Relaxed point defects in CuPb3Ru4O14 (R-3m)

Each is one defect in a periodic cell, named by the atoms that it adds and removes. Nearby atoms may have rearranged, and its site needn't be the most stable one. Unless it was free, the lattice is the bulk crystal's, which may come from another functional.

One O vacancy (Cu4O55Pb12Ru16), relaxed in PBEsol:
87
Lattice="-7.2043 -4.1594 5.8075 0 8.3188 5.8075 -7.2043 4.1594 -5.8075" pbc="T T T"
Ru -10.818 2.07 -2.883
Ru -3.593 2.07 -2.883
Ru -7.206 8.315 -2.867
Pb -7.206 2.089 -2.803
Pb -8.975 5.176 -2.829
Pb -5.436 5.176 -2.829
O -9.414 2.862 -1.823
O -4.997 2.862 -1.823
O -7.206 6.697 -1.82
O -8.58 4.932 -0.371
O -5.831 4.932 -0.371
Cu -7.206 11.562 -0.439
O -7.206 2.528 -0.318
Ru -10.877 -0.001 0.021
Ru -3.535 -0.001 0.021
Cu -7.206 0.188 0.018
Ru -9.019 3.089 0.045
Ru -5.392 3.089 0.045
Ru -1.784 3.118 0.018
Cu -10.776 6.001 -0.01
Cu -3.635 6.001 -0.01
Ru -9.049 9.287 0.035
Ru -5.362 9.287 0.035
Ru -7.206 6.23 0.053
O -9.427 1.247 0.444
O -4.984 1.247 0.444
O -12.153 1.324 0.428
O -2.258 1.324 0.428
O -10.811 3.7 0.44
O -3.6 3.7 0.44
O -8.54 7.539 0.487
O -5.871 7.539 0.487
O -7.206 9.972 0.534
O -7.206 0.058 1.833
O -10.78 6.192 1.809
O -3.631 6.192 1.809
O -10.852 -0.435 1.913
O -3.559 -0.435 1.913
O -12.986 3.312 1.92
O -8.666 3.309 1.939
O -5.745 3.309 1.939
O -1.425 3.312 1.92
O -7.206 5.807 1.933
O -9.408 9.529 1.924
O -5.003 9.529 1.924
Pb -7.206 -2.034 2.888
Pb -9.021 1.032 2.914
Pb -5.39 1.032 2.914
Pb -10.826 4.148 2.914
Ru -7.206 4.147 2.928
Pb -3.585 4.148 2.914
Pb -9.022 7.272 2.951
Pb -5.389 7.272 2.951
O -9.353 -1.242 3.919
O -5.058 -1.242 3.919
O -7.206 2.476 3.922
O -8.627 4.984 3.937
O -5.784 4.984 3.937
O -10.851 8.722 3.928
O -3.56 8.722 3.928
O -10.929 1.982 3.959
O -3.482 1.982 3.959
O -12.974 4.964 3.95
O -1.437 4.964 3.95
O -7.206 8.434 3.983
O -7.206 -1.444 5.376
O -8.64 0.845 5.414
O -5.771 0.845 5.414
O -10.805 4.714 5.376
O -3.607 4.714 5.376
O -9.528 7.019 5.392
O -4.884 7.019 5.392
O -12.355 7.076 5.417
O -2.056 7.076 5.417
Ru -5.422 -1.041 5.826
Ru -7.206 2.075 5.817
Ru -9 5.223 5.815
Ru -5.411 5.223 5.815
O -8.559 3.384 6.237
O -5.852 3.384 6.237
O -7.206 5.778 6.256
O -7.206 1.641 7.716
O -9.367 5.422 7.71
O -5.044 5.422 7.71
Pb -9.034 3.131 8.608
Pb -5.377 3.131 8.608
O -7.206 4.221 9.632
